Relaxed point defects in In2S3 (I41/amd)

Each is one defect in a periodic cell, named by the atoms that it adds and removes. Nearby atoms may have rearranged, and its site needn't be the most stable one. Unless it was free, the lattice is the bulk crystal's, which may come from another functional.

Mn in place of one In atom (In31MnS48, charge +3, atomic moments summing to 4.4 μB), loosely relaxed in r2SCAN:
80
Lattice="-7.6751 -7.6751 0 7.6751 -7.6751 0 -3.8375 -3.8375 16.3348" pbc="T T T"
S -1.883 -13.449 0.019
S 1.876 -13.447 0.003
S -1.881 -9.579 0.025
S 1.831 -9.529 0.019
In -0.085 -7.674 0.034
S 1.813 -5.702 0.019
S -1.824 -5.646 0.09
In 3.858 -9.72 1.39
In -3.902 -9.607 1.446
S 0.004 -15.272 2.529
S -0.02 -11.584 2.541
S -0.025 -7.238 2.608
In 2.097 -5.958 2.591
In 1.755 -13.453 2.655
In -1.746 -13.421 2.653
S 3.968 -7.635 2.84
S -3.865 -7.547 2.836
In -1.967 -5.626 2.765
S -3.975 -4.051 2.835
S -3.912 -11.694 2.858
S -0.685 -3.236 3.616
S -1.842 -2.542 5.03
S -2.093 -13.496 5.303
S -5.578 -5.73 5.347
S 1.99 -5.707 5.293
S -2.243 -5.797 5.407
In -3.86 -11.371 5.516
In -3.903 -7.88 5.478
In 3.715 -7.6 5.513
Mn -3.819 -3.97 5.506
S 2.437 -9.751 5.561
S -5.723 -9.618 5.644
S -2.018 -9.619 5.593
In 0.005 -13.488 6.707
In -0.089 -5.738 6.733
S -3.842 -11.494 8.135
S 0.01 -11.469 8.13
In 1.947 -9.694 8.129
In -1.926 -9.581 8.139
S 0.074 -7.77 8.107
S 3.909 -7.811 8.099
S -3.85 -7.72 8.142
S -3.728 -3.775 8.066
S -7.725 -11.401 8.188
In -5.746 -9.586 8.195
S -7.765 -7.821 8.18
In -9.648 -9.647 8.578
In -3.78 -5.742 9.646
In -3.785 -13.45 9.651
S -5.797 -9.578 10.727
S -1.818 -9.569 10.668
S 1.887 -9.604 10.662
In 0.004 -11.343 10.813
In 0.054 -7.822 10.798
S 1.753 -13.389 10.933
In -7.59 -11.362 10.922
In -7.629 -7.797 10.894
S -5.882 -13.446 10.995
S -1.717 -13.424 11.017
S -9.478 -9.59 11.017
S -1.666 -5.726 10.958
S -3.824 -7.554 13.434
S 0.032 -15.114 13.52
S -0.011 -11.641 13.483
S 0.014 -7.477 13.462
S -7.624 -11.669 13.552
In -5.616 -5.682 13.563
In -2.028 -5.698 13.571
In -5.59 -13.442 13.666
In -2.066 -13.374 13.671
S -3.806 -15.25 13.803
S -3.863 -11.553 13.829
S -3.828 -3.9 13.773
In -7.666 -9.534 14.844
In 0.016 -9.545 14.82
In -3.845 -7.757 15.857
In -3.827 -15.359 16.331
S -2.069 -5.862 16.304
S -5.612 -5.84 16.313
In -3.832 -3.847 16.312

Bi in place of one S atom (BiIn32S47, charge -1), loosely relaxed in r2SCAN:
80
Lattice="-7.6751 -7.6751 0 7.6751 -7.6751 0 -3.8375 -3.8375 16.3348" pbc="T T T"
S -1.889 -13.438 0.006
In -0.002 -0.083 0.069
In -3.771 -9.639 1.474
In 3.78 -9.644 1.471
S 0.027 -11.478 2.474
S -0.002 -7.628 2.53
S 0.02 -3.987 2.516
In -1.718 -13.357 2.734
In 1.75 -13.396 2.705
In -1.773 -5.806 2.656
In 1.79 -5.828 2.651
S -3.732 -7.569 2.843
S 3.743 -7.576 2.843
S -3.824 -11.711 2.862
Bi -7.678 -7.998 2.945
S -3.833 -4.04 2.86
S -2.072 -5.725 5.318
S 2.066 -5.725 5.318
S -2.132 -13.364 5.443
S -5.552 -5.695 5.433
In 3.821 -11.355 5.492
In -3.844 -11.349 5.489
In -3.823 -7.77 5.468
In 3.815 -7.774 5.462
S -5.659 -9.56 5.631
S -2.016 -9.567 5.644
S 1.999 -9.564 5.638
S 5.636 -9.57 5.642
In -0.001 -13.381 6.711
In -0.004 -5.73 6.682
S -3.842 -7.699 8.143
S 3.822 -7.698 8.136
In -1.936 -17.229 8.183
S -7.687 -11.424 8.188
S -3.869 -11.414 8.152
S -0.007 -11.419 8.223
S 3.843 -11.417 8.156
In -5.77 -9.554 8.174
In -1.937 -9.569 8.179
In 1.91 -9.565 8.172
S -7.683 -7.702 8.199
S -0.012 -7.697 8.193
In -3.84 -13.402 9.636
In -3.84 -5.727 9.645
S -9.505 -9.559 10.716
S -5.854 -9.563 10.712
S -1.833 -9.562 10.716
S 1.827 -9.555 10.712
In -7.672 -7.779 10.844
In -0.007 -7.778 10.836
In -7.682 -11.343 10.851
In 0.004 -11.336 10.875
S -5.928 -13.402 10.98
S -1.753 -13.398 10.984
S 1.759 -13.397 11.004
S -1.76 -5.722 11.001
S 0.002 -15.173 13.447
S 0.005 -7.498 13.444
S -7.665 -11.663 13.469
S -0.004 -11.664 13.48
In -5.611 -13.439 13.614
In -2.062 -13.429 13.619
S -3.833 -15.274 13.722
In -5.621 -5.767 13.655
In -2.042 -5.751 13.655
S -3.841 -11.606 13.755
S -3.826 -7.589 13.753
S -3.84 -3.957 13.851
In -7.673 -9.571 14.836
In 0.019 -9.565 14.842
S -1.932 -17.279 16.33
In -3.827 -15.427 16.272
S -5.688 -13.467 16.252
S -1.979 -13.46 16.252
In -3.84 -11.568 16.316
S -5.688 -9.646 16.329
S -1.973 -9.649 16.33
In -3.824 -7.728 16.298
S -5.781 -5.898 16.268
S -1.883 -5.889 16.272

Bi in place of one S atom (BiIn32S47, charge +1), loosely relaxed in r2SCAN:
80
Lattice="-7.6751 -7.6751 0 7.6751 -7.6751 0 -3.8375 -3.8375 16.3348" pbc="T T T"
S -1.903 -13.436 0.018
In 0.172 -11.664 0
S -1.739 -9.679 0.047
S 1.834 -9.591 0.044
In -0.009 -7.671 0.044
S -1.841 -5.732 0.012
S 1.868 -5.739 0.045
In -0.122 -0.141 0.045
S -5.761 -5.906 0.071
In 3.886 -9.589 1.443
In -3.796 -9.515 1.357
S 0.053 -3.655 2.447
In -2.102 -13.15 2.563
S 0.078 -12.009 2.567
S -0.04 -7.322 2.598
In -1.862 -5.521 2.649
In 1.827 -5.661 2.695
S -3.71 -7.531 2.845
S 3.865 -7.459 2.815
In -6.032 -6.404 2.752
S -3.877 -3.948 2.835
S -3.948 -11.511 2.885
Bi -7.978 -8.667 2.988
S -2.06 -13.435 5.259
S -5.573 -5.789 5.317
S -2.073 -5.682 5.3
S 2.1 -5.693 5.323
In 3.783 -11.349 5.441
In -3.766 -7.78 5.525
In 3.832 -7.758 5.525
In -3.813 -11.362 5.602
S -1.981 -9.591 5.647
S 2.001 -9.531 5.601
S -5.621 -9.558 5.655
S 5.631 -9.578 5.656
In 0.018 -13.411 6.683
In -0.007 -5.714 6.689
S 3.816 -11.442 8.103
S 3.844 -7.701 8.148
S -7.658 -11.421 8.192
S -3.836 -11.424 8.189
S 0.001 -11.435 8.18
In -1.901 -9.555 8.192
In 1.913 -9.567 8.154
In 5.736 -9.608 8.212
In -5.766 -9.523 8.194
S -7.71 -7.71 8.19
S -3.817 -7.696 8.152
S 0.012 -7.687 8.19
In -3.816 -5.708 9.644
In -3.829 -13.42 9.671
S -9.513 -9.606 10.738
S 1.837 -9.581 10.694
S -5.848 -9.536 10.724
S -1.81 -9.546 10.721
In -0.009 -11.342 10.849
In -7.722 -7.799 10.849
In -7.633 -11.347 10.86
In 0.037 -7.781 10.856
S -5.896 -13.409 11.041
S -1.749 -13.406 11.023
S 1.739 -13.398 10.952
S -1.724 -5.709 10.986
S -0.013 -15.182 13.463
S -7.622 -11.665 13.501
S -0.013 -11.656 13.484
S 0.03 -7.476 13.486
In -5.599 -5.756 13.516
S -3.773 -7.557 13.639
In -2.04 -5.652 13.591
In -5.573 -13.472 13.693
In -2.035 -13.407 13.678
S -3.77 -15.287 13.812
S -3.836 -11.603 13.836
S -3.878 -3.903 13.818
In -7.69 -9.57 14.844
In -0.023 -9.562 14.811
In -3.818 -7.702 16.14
S -5.814 -5.929 16.118
S -1.914 -5.812 16.222

Bi in place of one S atom (BiIn32S47, charge +3), loosely relaxed in r2SCAN:
80
Lattice="-7.6751 -7.6751 0 7.6751 -7.6751 0 -3.8375 -3.8375 16.3348" pbc="T T T"
S 1.792 -13.456 0.041
S 1.779 -9.626 0.007
S -1.91 -9.54 0.014
S -1.9 -5.712 0.024
In -0.166 -11.507 0.058
S 5.796 -5.856 0.099
In -3.945 -9.566 1.423
In 3.806 -9.482 1.359
S 0.044 -7.465 2.527
S -0.081 -3.891 2.457
In 2.032 -13.116 2.618
S -0.091 -11.889 2.594
In -1.85 -5.825 2.648
In 1.884 -5.659 2.615
In -1.354 -14.181 2.82
S -3.869 -11.597 2.796
S -3.975 -7.463 2.84
S 3.833 -7.496 2.835
S -3.712 -3.871 2.826
Bi -7.666 -9.289 3.907
S -2.069 -13.456 5.315
S -5.631 -5.762 5.287
S -2.071 -5.675 5.291
S 2.067 -5.651 5.278
In -3.736 -11.366 5.379
In 3.787 -11.426 5.51
S 5.681 -9.518 5.539
In -3.773 -7.7 5.522
In 3.742 -7.683 5.481
S 2.072 -9.581 5.611
S -2.005 -9.523 5.581
S -5.598 -9.528 5.703
In -0.031 -13.402 6.743
In 0.023 -5.707 6.715
S -3.817 -11.436 8.076
S 3.909 -11.399 8.11
In -1.888 -9.563 8.14
S -3.829 -7.693 8.134
S 3.885 -7.728 8.106
S -7.656 -11.382 8.189
S 0.018 -11.42 8.179
In 1.945 -9.567 8.18
S -7.645 -7.745 8.203
S 0.037 -7.701 8.157
In -1.875 -17.217 8.288
In -5.681 -9.581 8.322
In -3.829 -13.396 9.633
In -3.821 -5.717 9.654
S -1.831 -9.556 10.674
S 1.829 -9.591 10.708
In -0.037 -11.35 10.847
S -9.496 -9.584 10.796
S -5.834 -9.571 10.818
In 0.025 -7.802 10.832
S 1.714 -13.413 10.924
In -7.655 -11.364 10.886
In -7.688 -7.797 10.89
S -1.707 -5.75 10.95
S -5.91 -13.418 11.001
S -1.77 -13.424 11.017
S -3.845 -3.913 13.433
S -0.04 -15.168 13.526
S -7.702 -11.695 13.516
S -0.036 -11.685 13.486
S -0.013 -7.503 13.5
In -5.663 -5.739 13.522
In -2.069 -5.783 13.552
In -2.113 -13.462 13.657
In -5.637 -13.425 13.656
S -3.886 -7.57 13.672
S -3.855 -11.6 13.788
S -3.905 -15.287 13.854
In -7.713 -9.604 14.835
In 0.016 -9.605 14.831
In 3.778 -11.366 15.852
S 2.006 -13.323 16.249
In -3.9 -7.634 16.171
In -3.834 -11.468 16.309
S -2.002 -9.501 16.322
S -2.142 -5.626 16.301

Bi in place of one S atom (BiIn32S47, atomic moments summing to 0.7 μB), loosely relaxed in r2SCAN:
80
Lattice="-7.6751 -7.6751 0 7.6751 -7.6751 0 -3.8375 -3.8375 16.3348" pbc="T T T"
In 0 -7.692 0.004
S -1.848 -5.767 0.013
S 1.855 -5.77 0.019
In -0.002 -0.05 0.042
In -3.789 -9.617 1.445
In 3.8 -9.625 1.446
S 0.002 -11.781 2.515
S 0.005 -3.864 2.508
In -1.921 -13.484 2.637
S 0.009 -7.529 2.557
In -5.762 -5.84 2.644
In -1.773 -5.716 2.678
In 1.782 -5.718 2.68
S -3.695 -7.56 2.846
S 3.717 -7.558 2.843
S -3.849 -11.675 2.855
S -3.827 -4.008 2.856
Bi -7.684 -8.062 2.971
S -2.073 -5.715 5.322
S 2.074 -5.716 5.324
S -2.111 -13.414 5.361
S -5.561 -5.734 5.37
In -3.817 -11.368 5.507
In 3.804 -11.364 5.508
In -3.804 -7.778 5.497
In 3.81 -7.78 5.496
S -5.632 -9.573 5.628
S -2.003 -9.579 5.646
S 1.992 -9.568 5.634
S 5.625 -9.58 5.64
In 0.001 -13.401 6.686
In 0.001 -5.73 6.693
S -3.854 -11.427 8.148
S -3.837 -7.704 8.144
S 3.825 -7.709 8.144
In -1.932 -17.242 8.188
S -7.678 -11.425 8.189
S -0.009 -11.44 8.203
S 3.834 -11.428 8.151
In -5.767 -9.558 8.174
In -1.926 -9.575 8.185
In 1.902 -9.572 8.173
S -7.684 -7.708 8.189
S -0.007 -7.699 8.196
In -3.838 -13.409 9.645
In -3.836 -5.73 9.649
S -9.499 -9.569 10.722
S -5.848 -9.556 10.713
S -1.83 -9.567 10.718
S 1.821 -9.57 10.712
In -7.664 -11.344 10.85
In -7.679 -7.783 10.843
In -0.001 -7.783 10.842
In -0.006 -11.348 10.86
S -5.921 -13.408 10.997
S -1.757 -13.408 10.998
S 1.754 -13.397 10.999
S -1.752 -5.719 11
S 0.005 -15.161 13.462
S -7.653 -11.663 13.479
S -0.018 -11.665 13.484
S 0.001 -7.487 13.461
In -5.606 -13.441 13.635
In -2.062 -13.434 13.638
In -5.619 -5.737 13.628
In -2.049 -5.722 13.631
S -3.829 -7.564 13.738
S -3.832 -15.278 13.751
S -3.837 -11.607 13.787
S -3.841 -3.923 13.828
In -7.645 -9.565 14.818
In -0.026 -9.566 14.82
In -3.827 -15.438 16.293
S -5.655 -13.469 16.3
S -2.012 -13.463 16.304
S -9.592 -9.609 16.325
S 1.924 -9.608 16.325
In -3.832 -7.697 16.269
S -5.765 -5.843 16.265
S -1.904 -5.836 16.27

Bi in place of one S atom (BiIn32S47, charge +2, atomic moments summing to 0.7 μB), relaxed in r2SCAN:
80
Lattice="-7.6751 -7.6751 0 7.6751 -7.6751 0 -3.8375 -3.8375 16.3348" pbc="T T T"
S -1.791 -9.629 0.017
S 1.932 -9.541 0.043
S 1.894 -5.71 0.034
S -1.798 -13.455 0.053
In 0.17 -11.501 0.079
S -5.784 -5.839 0.101
In -3.82 -9.483 1.385
In 3.988 -9.554 1.461
S 0.059 -3.903 2.442
S -0.065 -7.462 2.541
In -2.044 -13.103 2.641
S 0.085 -11.859 2.605
In -1.915 -5.667 2.628
In 1.836 -5.819 2.685
S -3.978 -11.521 2.849
S -3.876 -7.494 2.846
S 3.935 -7.446 2.844
In -6.373 -6.526 2.818
S -3.838 -3.934 2.786
Bi -0.385 -1.457 3.489
S -2.073 -13.424 5.294
S -5.625 -5.785 5.297
S -2.102 -5.693 5.286
S 2.06 -5.695 5.316
In 3.769 -11.37 5.369
In -3.827 -7.764 5.51
In 3.791 -7.709 5.546
In -3.859 -11.355 5.552
S -5.699 -9.562 5.647
S -2.044 -9.58 5.619
S 2.021 -9.541 5.586
S 5.632 -9.528 5.683
In 0.008 -13.415 6.717
In -0.044 -5.719 6.701
S 3.838 -11.435 8.067
In 1.9 -9.594 8.142
S -3.851 -7.703 8.14
S -7.685 -11.422 8.206
S -3.865 -11.434 8.165
S -0.022 -11.434 8.174
In -1.936 -9.561 8.177
In -5.784 -9.541 8.221
S -7.717 -7.717 8.218
S 0.001 -7.71 8.161
S 3.84 -7.718 8.16
In -1.947 -17.27 8.304
In -3.818 -5.711 9.631
In -3.815 -13.412 9.677
S -1.823 -9.565 10.713
S 1.857 -9.594 10.682
In -0.001 -11.349 10.836
S -9.511 -9.608 10.813
S -5.826 -9.561 10.75
In 0.041 -7.816 10.826
S 1.737 -13.422 10.946
In -7.628 -11.359 10.876
In -7.692 -7.811 10.883
S -1.695 -5.754 10.944
S -5.895 -13.433 11.035
S -1.736 -13.414 11.041
S 0.029 -15.166 13.527
S -7.631 -11.7 13.51
S 0.043 -11.671 13.492
S 0.053 -7.517 13.501
In -5.581 -5.761 13.536
In -1.999 -5.76 13.544
S -3.801 -3.908 13.458
In -5.558 -13.474 13.673
In -2.013 -13.405 13.693
S -3.786 -7.58 13.665
S -3.818 -11.6 13.808
S -3.754 -15.274 13.873
In -7.694 -9.607 14.835
In 0.036 -9.602 14.851
In -3.772 -19.045 15.894
In -3.797 -7.657 16.169
In -3.832 -11.483 16.33
S -5.685 -9.529 16.327
S -2.011 -5.669 16.268
S -5.548 -5.632 16.263

Si in place of one S atom (In32S47Si, charge -2), loosely relaxed in r2SCAN:
80
Lattice="-7.6751 -7.6751 0 7.6751 -7.6751 0 -3.8375 -3.8375 16.3348" pbc="T T T"
In 0.006 -11.558 0.005
S -1.866 -9.607 0.014
In 0.028 -7.711 0.039
In -0.005 -3.882 0.004
S 1.87 -1.934 0.014
In -0.026 -0.036 0.038
S -1.887 -13.452 0.076
S 1.843 -13.499 0.064
S 1.837 -9.614 0.081
S -1.842 -5.825 0.057
S 1.891 -5.777 0.068
S -1.836 -1.94 0.075
In -3.836 -9.581 1.49
In 3.84 -9.594 1.504
S -0.005 -15.28 2.601
S -0.008 -11.62 2.567
S 0.012 -7.601 2.602
S 0.012 -3.944 2.564
In 1.765 -13.451 2.688
In -1.773 -13.448 2.711
In -1.764 -5.775 2.676
In 1.785 -5.769 2.694
S -3.839 -4.022 2.844
S -3.833 -11.671 2.851
S -3.838 -7.51 2.863
S 3.843 -7.508 2.87
S -2.075 -13.415 5.344
S -5.606 -5.741 5.332
S -2.087 -5.738 5.31
S 2.093 -5.735 5.32
In -3.84 -11.335 5.444
In 3.836 -11.344 5.438
In -3.845 -7.778 5.495
In 3.843 -7.783 5.5
S -5.678 -9.557 5.595
S -2.014 -9.56 5.595
S 2.011 -9.565 5.594
S 5.672 -9.564 5.596
In 0.002 -13.445 6.726
In -0.002 -5.758 6.653
S -3.844 -11.433 8.058
S 3.84 -11.439 8.053
In -5.77 -9.595 8.137
In -1.92 -9.581 8.144
In 1.916 -9.587 8.144
S -3.834 -7.712 8.12
S 3.829 -7.713 8.122
In -1.911 -1.924 8.138
S -7.676 -11.48 8.15
S -0.002 -11.435 8.166
S 0.001 -7.716 8.163
S -7.678 -7.733 8.25
In -3.855 -13.372 9.607
In -3.817 -5.699 9.608
S -9.535 -9.678 10.641
S -5.816 -9.679 10.641
S -1.826 -9.568 10.671
S 1.826 -9.571 10.672
In -7.676 -11.401 10.849
In 0.001 -7.803 10.843
S -1.809 -13.353 10.903
S 1.811 -13.355 10.898
In 0 -11.375 10.871
S -5.923 -13.439 10.991
In -7.674 -7.867 10.952
S -1.749 -5.765 10.992
Si 0.001 -15.057 13.446
S -7.672 -11.697 13.51
S 0.002 -11.525 13.462
S 0.005 -7.475 13.485
In -2.031 -13.545 13.633
In -5.638 -5.875 13.625
In -5.632 -13.426 13.671
In -2.034 -5.754 13.673
S -3.965 -15.318 13.819
S -3.771 -11.691 13.821
S -3.704 -7.644 13.818
S -3.9 -4.021 13.821
In -7.678 -9.497 14.81
In 0.007 -9.547 14.837

Si in place of one S atom (In32S47Si), loosely relaxed in r2SCAN:
80
Lattice="-7.6751 -7.6751 0 7.6751 -7.6751 0 -3.8375 -3.8375 16.3348" pbc="T T T"
S 1.817 -13.474 0.019
S -1.9 -13.449 0.036
In -0.025 -11.532 0.006
In -0.027 -7.685 0.003
S -1.908 -5.79 0.02
S 1.826 -5.767 0.04
In -0.063 -3.855 0.002
S 1.811 -1.923 0.028
In 3.82 -9.533 1.438
In -3.858 -9.571 1.49
S -0.054 -15.284 2.544
S -0.01 -11.623 2.548
S -0.057 -3.949 2.543
S -0.022 -7.599 2.568
In 1.729 -13.495 2.684
In -1.812 -13.424 2.679
In -1.806 -5.805 2.675
In 1.748 -5.745 2.677
S -3.889 -4.038 2.669
S 3.792 -7.475 2.824
S -3.865 -11.645 2.865
S -3.859 -7.505 2.899
In 3.88 -11.252 5.131
S 5.731 -9.492 5.07
S -2.065 -13.35 5.315
S -5.571 -5.694 5.349
S 2.081 -5.721 5.3
S -2.105 -5.643 5.389
In -3.833 -11.298 5.492
In 3.849 -7.708 5.495
S -1.99 -9.508 5.638
In -3.838 -7.728 5.589
S 2.154 -9.6 5.748
S -5.647 -9.518 5.711
In -0.003 -13.398 6.713
In 0.039 -5.861 6.704
In -1.559 -2.131 7.456
S -3.659 -15.206 8.073
S -3.751 -11.353 8.145
S -7.719 -7.822 8.127
S -7.431 -11.554 8.172
S 0.168 -11.454 8.222
In -1.754 -9.587 8.165
S -3.754 -7.625 8.224
In -5.597 -9.496 8.279
S 0.156 -7.784 8.262
In 2.214 -9.494 8.386
Si 4.386 -10.693 9.068
In -3.9 -13.343 9.611
In -3.786 -5.515 9.644
S -1.841 -9.702 10.7
In -0.289 -15.551 10.773
In -7.785 -11.537 10.82
S -9.861 -9.939 10.821
S -6.108 -9.595 10.763
In 0.051 -11.434 10.867
S -1.814 -13.48 11.002
S 1.707 -13.513 10.958
S -5.92 -13.443 11.035
S 1.745 -9.547 10.997
In -0.08 -7.884 11.015
S -1.73 -5.914 11.108
S -0.093 -15.255 13.436
S -7.708 -11.708 13.507
S -0.039 -11.737 13.517
S -0.027 -7.518 13.622
In -5.648 -5.821 13.557
In -5.638 -13.418 13.66
In -2.088 -13.447 13.664
In -2.07 -5.785 13.72
S -3.874 -15.265 13.807
S -3.855 -11.601 13.792
S -3.866 -7.624 13.806
S -3.877 -3.982 13.773
In -7.723 -9.624 14.846
In -0.034 -9.653 14.869
S -5.724 -13.433 16.331
S -2.012 -13.438 16.315
In 3.773 -11.533 16.316
S -5.75 -5.776 16.26

Si in place of one S atom (In32S47Si, charge +2), relaxed in r2SCAN:
80
Lattice="-7.6751 -7.6751 0 7.6751 -7.6751 0 -3.8375 -3.8375 16.3348" pbc="T T T"
S -1.816 -13.507 0.026
S 1.805 -13.519 0.018
In -0.001 -11.537 0.008
In -7.682 -7.733 0.277
In -3.889 -9.557 1.449
In 3.885 -9.556 1.4
S 0.024 -11.623 2.549
S 0.016 -7.587 2.51
S -0.026 -3.919 2.469
In -1.779 -5.789 2.624
In 1.768 -5.728 2.629
In 1.786 -13.469 2.707
In -1.793 -13.396 2.712
S -3.819 -4.006 2.734
S -0.027 -15.28 2.752
S -3.865 -11.664 2.812
S 3.845 -7.51 2.811
S -3.848 -7.517 2.875
S -2.119 -13.45 5.345
In 3.851 -11.43 5.29
S -2.1 -5.779 5.317
S 2.081 -5.787 5.297
In 3.823 -7.842 5.411
S -5.553 -5.767 5.359
In -3.866 -11.374 5.475
S 2.034 -9.692 5.589
S 5.644 -9.678 5.584
S -5.707 -9.624 5.621
S -1.984 -9.65 5.607
In -3.827 -7.876 5.586
In -0.008 -13.42 6.653
In 0 -5.756 6.652
In -9.506 -9.517 8.063
In 1.85 -9.539 8.076
S 3.837 -7.821 8.095
S -3.85 -11.505 8.157
S 0.046 -11.455 8.18
In -5.698 -9.57 8.17
In -1.97 -9.586 8.154
S -7.696 -7.736 8.204
S -3.829 -7.738 8.199
S 0.027 -7.75 8.199
S -0.06 -3.783 8.172
In -3.882 -5.068 9.007
In -3.849 -13.491 9.611
S -9.699 -9.708 10.692
S -6.033 -9.671 10.711
S -1.657 -9.672 10.707
S 2.022 -9.713 10.703
In -7.713 -11.56 10.803
In 0.029 -11.548 10.819
S 1.75 -13.478 10.878
In -7.619 -7.716 10.88
In -0.091 -7.705 10.868
S -1.769 -5.799 10.885
S -5.884 -13.518 11.004
S -1.805 -13.512 11.001
Si 3.837 -10.971 11.155
S 3.833 -11.421 13.328
S -0.036 -15.229 13.496
S -7.69 -11.714 13.459
S 0.007 -11.709 13.464
S 0.027 -7.554 13.492
In -5.656 -5.734 13.469
In -2.023 -5.733 13.48
In -5.616 -13.485 13.667
In -2.075 -13.477 13.655
S -3.84 -7.473 13.703
S -3.841 -15.312 13.8
S -3.848 -11.642 13.761
In -7.717 -9.649 14.846
In 0.035 -9.637 14.852
S -5.649 -5.694 16.175
S -2.028 -5.692 16.196
S -5.726 -13.46 16.312
S -1.962 -13.456 16.292
In -3.846 -11.535 16.301
S -5.709 -9.596 16.299
S -1.973 -9.594 16.304
In -3.838 -7.689 16.253

Si in place of one S atom (In32S47Si, charge +4), loosely relaxed in r2SCAN:
80
Lattice="-7.6751 -7.6751 0 7.6751 -7.6751 0 -3.8375 -3.8375 16.3348" pbc="T T T"
S 1.773 -13.569 0.021
S -1.779 -13.546 0.033
In -7.677 -7.784 0.437
In -3.854 -9.54 1.445
In 3.866 -9.498 1.377
S 0.034 -11.585 2.54
S 0.038 -7.578 2.537
S -0.031 -3.895 2.453
In -1.751 -5.791 2.601
In 1.768 -5.695 2.618
S -3.805 -3.99 2.636
In 1.788 -13.416 2.708
In -1.79 -13.334 2.717
S -3.865 -11.617 2.834
S -3.847 -7.479 2.844
S 3.854 -7.452 2.773
S -0.02 -15.232 2.871
In 3.885 -11.344 5.121
S -2.124 -13.387 5.349
In 3.826 -7.77 5.344
S -2.107 -5.706 5.295
S 2.088 -5.734 5.286
S -5.518 -5.678 5.369
In -3.865 -11.321 5.479
S 2.047 -9.641 5.485
S 5.663 -9.604 5.486
In -3.838 -7.767 5.492
S -5.679 -9.534 5.676
S -2.023 -9.546 5.674
In 0.001 -13.403 6.607
In 0.005 -5.732 6.601
In -1.755 -17.076 7.921
In 1.743 -9.419 7.914
S 3.826 -7.814 8.031
S 0.071 -11.437 8.135
S -0.094 -3.768 8.132
S 0 -15.341 8.246
S -3.852 -11.422 8.174
In -5.747 -9.539 8.193
In -1.945 -9.539 8.19
S -0.005 -7.671 8.232
S -3.839 -7.6 8.2
In -3.85 -13.481 9.542
In -3.839 -5.648 9.738
S -9.716 -9.814 10.52
S 2.036 -9.814 10.516
In -7.654 -11.63 10.738
In -0.035 -11.616 10.741
S -6.061 -9.67 10.719
S -1.635 -9.665 10.716
S -5.858 -13.569 10.993
S -1.826 -13.562 10.986
S 1.631 -13.601 10.98
Si 3.836 -10.949 10.956
In -7.742 -7.83 10.991
In 0.059 -7.831 10.972
S -1.646 -5.93 10.994
S 3.832 -11.433 13.037
S -7.701 -11.715 13.418
S 0.018 -11.709 13.416
S -0.07 -15.252 13.549
S 0.066 -7.576 13.541
In -5.689 -5.731 13.55
In -1.977 -5.744 13.581
In -5.601 -13.449 13.694
In -2.089 -13.447 13.67
S -3.836 -7.434 13.705
S -3.845 -15.29 13.79
S -3.846 -11.616 13.768
In -7.734 -9.687 14.883
In 0.061 -9.676 14.884
In -3.844 -7.715 16.245
S -5.634 -5.68 16.196
S -2.029 -5.695 16.233
In -3.83 -15.4 16.326
S -5.7 -13.455 16.31
S -1.972 -13.451 16.282
In -3.822 -11.537 16.326
S -5.699 -9.615 16.287
S -1.963 -9.587 16.302

Si in place of one S atom (In32S47Si, charge -1, atomic moments summing to 0.5 μB), relaxed in r2SCAN:
80
Lattice="-7.6751 -7.6751 0 7.6751 -7.6751 0 -3.8375 -3.8375 16.3348" pbc="T T T"
S 1.883 -9.655 0.003
S -1.853 -9.632 0.007
In 0.045 -7.742 0.032
In 0.006 -3.908 0.007
S -1.838 -1.975 0.049
S 1.872 -1.953 0.019
In -0.032 -0.064 0.043
S -1.877 -13.471 0.051
S -5.833 -5.85 0.061
S -1.828 -5.849 0.062
S 1.895 -5.81 0.06
In -3.826 -9.596 1.492
In 3.847 -9.611 1.504
S 0.005 -11.625 2.545
S -0.014 -15.283 2.602
S 0.032 -7.633 2.59
S 0.014 -3.966 2.563
In 1.771 -13.461 2.686
In -1.776 -13.441 2.696
In -1.755 -5.803 2.684
In 1.791 -5.786 2.695
S -3.831 -4.033 2.841
S -3.833 -11.681 2.854
S -3.832 -7.522 2.863
S 3.846 -7.521 2.862
S -2.089 -13.405 5.336
S -5.595 -5.737 5.329
S -2.083 -5.741 5.322
S 2.09 -5.736 5.332
In 3.84 -11.348 5.441
In -3.852 -11.336 5.458
In -3.845 -7.787 5.493
In 3.842 -7.79 5.49
S -5.684 -9.558 5.611
S -2.015 -9.568 5.607
S 2.01 -9.571 5.598
S 5.672 -9.573 5.608
In -0.003 -13.396 6.685
In -0.002 -5.727 6.673
S -3.863 -11.414 8.102
S 3.841 -11.435 8.089
In -1.918 -9.568 8.148
In 1.91 -9.575 8.142
In 5.747 -9.6 8.15
S -3.842 -7.708 8.129
S 3.827 -7.71 8.122
S -7.678 -11.446 8.201
S -0.007 -11.426 8.184
In -5.769 -9.577 8.16
S -7.691 -7.715 8.171
S -0.001 -7.697 8.171
In -3.891 -13.388 9.598
In -3.817 -5.716 9.614
S -9.523 -9.576 10.69
S -5.874 -9.554 10.707
S -1.831 -9.543 10.679
S 1.833 -9.538 10.675
In -0.003 -7.767 10.835
In -7.718 -7.717 10.786
S 1.778 -13.357 10.908
S -1.81 -13.34 10.895
In -7.688 -11.341 10.9
In 0.006 -11.318 10.876
S -5.932 -13.396 11.006
S -1.757 -5.726 11.008
Si 0.027 -15.083 13.499
S -7.677 -11.711 13.529
S -0.008 -11.6 13.453
S 0.014 -7.508 13.484
In -2.076 -13.522 13.564
In -5.577 -5.905 13.608
In -5.637 -13.452 13.682
In -2.024 -5.772 13.694
S -3.93 -15.326 13.788
S -3.801 -11.682 13.805
S -3.687 -7.674 13.811
S -3.888 -4.028 13.816
In 0.001 -9.596 14.836
In -7.67 -9.547 14.859
In -3.817 -15.416 16.323
